Relaxed point defects in CsLa2CuTeSe3 (Cmcm)

Each is one defect in a periodic cell, named by the atoms that it adds and removes. Nearby atoms may have rearranged, and its site needn't be the most stable one. Unless it was free, the lattice is the bulk crystal's, which may come from another functional.

One Te vacancy (Cs10Cu10La20Se30Te9, net moment 1.1 μB), relaxed in r2SCAN+rVV10:
79
Lattice="-11.0008 -7.7194 0 11.0008 -7.7194 0 0 -15.4388 14.855" pbc="T T T"
Te -6.652 -7.719 0
Te -2.202 -7.719 0
Te 2.202 -7.719 0
Te 6.652 -7.719 0
La -4.393 -9.905 0.948
La 4.393 -9.905 0.948
La -8.754 -9.979 0.963
La 8.754 -9.979 0.963
La 0 -9.915 0.951
Se -6.599 -11.776 1.708
Se -2.198 -11.793 1.701
Se 2.198 -11.793 1.701
Se 6.599 -11.776 1.708
Se 0 -4.037 1.695
Cu 0 -18.03 3.699
Se -2.193 -16.736 3.696
Se 2.193 -16.736 3.696
Cs -4.408 -13.903 3.722
Cs 4.408 -13.903 3.722
Cu -2.204 -10.352 3.712
Cu 2.204 -10.352 3.712
Cu -6.606 -10.329 3.713
Cu 6.606 -10.329 3.713
Se 0 -9.061 3.721
Se -4.399 -9.048 3.716
Se 4.399 -9.048 3.716
Cs -2.194 -6.2 3.724
Cs 2.194 -6.2 3.724
Cs 0 -13.877 3.758
Se 0 -19.483 5.706
Se -6.606 -11.769 5.715
Se -2.203 -11.779 5.731
Se 2.203 -11.779 5.731
Se 6.606 -11.769 5.715
La -2.199 -17.638 6.478
La 2.199 -17.638 6.478
La -4.401 -9.926 6.492
La 0 -9.93 6.498
La 4.401 -9.926 6.492
Te -8.801 -15.439 7.427
Te -4.4 -15.439 7.427
Te 0 -15.439 7.427
Te 4.4 -15.439 7.427
Te 8.801 -15.439 7.427
La -4.401 -20.952 8.363
La 4.401 -20.952 8.363
La 0 -20.947 8.357
La -2.199 -13.239 8.377
La 2.199 -13.239 8.377
Se -6.606 -19.109 9.14
Se -2.203 -19.099 9.124
Se 2.203 -19.099 9.124
Se 6.606 -19.109 9.14
Se 0 -11.394 9.149
Cs -2.194 -24.678 11.131
Cs 2.194 -24.678 11.131
Se -4.399 -21.83 11.139
Se 0 -21.817 11.134
Se 4.399 -21.83 11.139
Cu -6.606 -20.548 11.142
Cu -2.204 -20.525 11.143
Cu 2.204 -20.525 11.143
Cu 6.606 -20.548 11.142
Cs -4.408 -16.975 11.133
Cs 0 -17 11.097
Cs 4.408 -16.975 11.133
Se -2.193 -14.141 11.159
Se 2.193 -14.141 11.159
Cu 0 -12.848 11.156
Se -6.599 -19.101 13.147
Se 6.599 -19.101 13.147
Se 0 -26.841 13.16
Se -2.198 -19.085 13.154
Se 2.198 -19.085 13.154
La -4.393 -20.973 13.907
La 0 -20.963 13.904
La 4.393 -20.973 13.907
La -8.754 -20.899 13.892
La 8.754 -20.899 13.892
